Computed properties of Y2Ga2Ge2N (I4/mmm)

This crystal was derived from Y2Sc2Ge2N (I4/mmm; itself a constructed crystal) by replacing Sc by Ga.

r2SCAN: meta-GGA DFT (VASP), gave the structure
PBEsol: plane-wave DFT (VASP), relaxed for itself
PET-OMAD-S: machine-learned potential, relaxed for itself

Computing times, on virtual CPUs of a shared Intel Xeon server
Method | k-points | One run
r2SCAN (VASP) | 9×9×9 | 5.3 min on 2 CPUs
PBEsol (VASP) | 9×9×9 | 3.9 min on 1 CPU
MS2 (VASP) | 9×9×9 | 11 min on 1 CPU
MS0 (VASP) | 9×9×9 | 8.9 min on 2 CPUs
PET-OMAD-S | n/a | under 1 s on 1 CPU
One run is the wall time to compute the 7-atom cell from scratch, at fixed geometry with those k-points, plus any analysis of its bands, orbitals and charges, which differs between methods.

A machine-learned potential finds that this structure, once disturbed, distorts and gains at least 33 meV per atom. The density of states is a broadened average over interpolated bands, and can be 20% or more from the value at the Fermi level itself.

The crystal is tetragonal, I4/mmm (No. 139), with a = 4.267 Å, c = 14.456 Å. Its sites are N 2a (0, 0, 0); Ga 4c (0, 1/2, 0); Ge 4e (0, 0, 0.3691); Y 4e (0, 0, 0.1583).

At 0 K, PET-OMAD-S finds it unstable, with imaginary vibration in a supercell of 28 atoms (down to 54i cm⁻¹).

Property | r2SCAN | PBEsol | PET-OMAD-S
Formation energy (eV/atom) | −0.591 | −0.590 | −0.595
Volume per atom (Å³) | 18.80 | 18.37 | 18.16
Bulk modulus (GPa) | n/a | n/a | 86
Density of states at E_F (states/eV per atom) | 0.32 | 0.40 | n/a

It has no band gap in r2SCAN, and the states at the Fermi level are mainly Y d, Ga s and Ge p.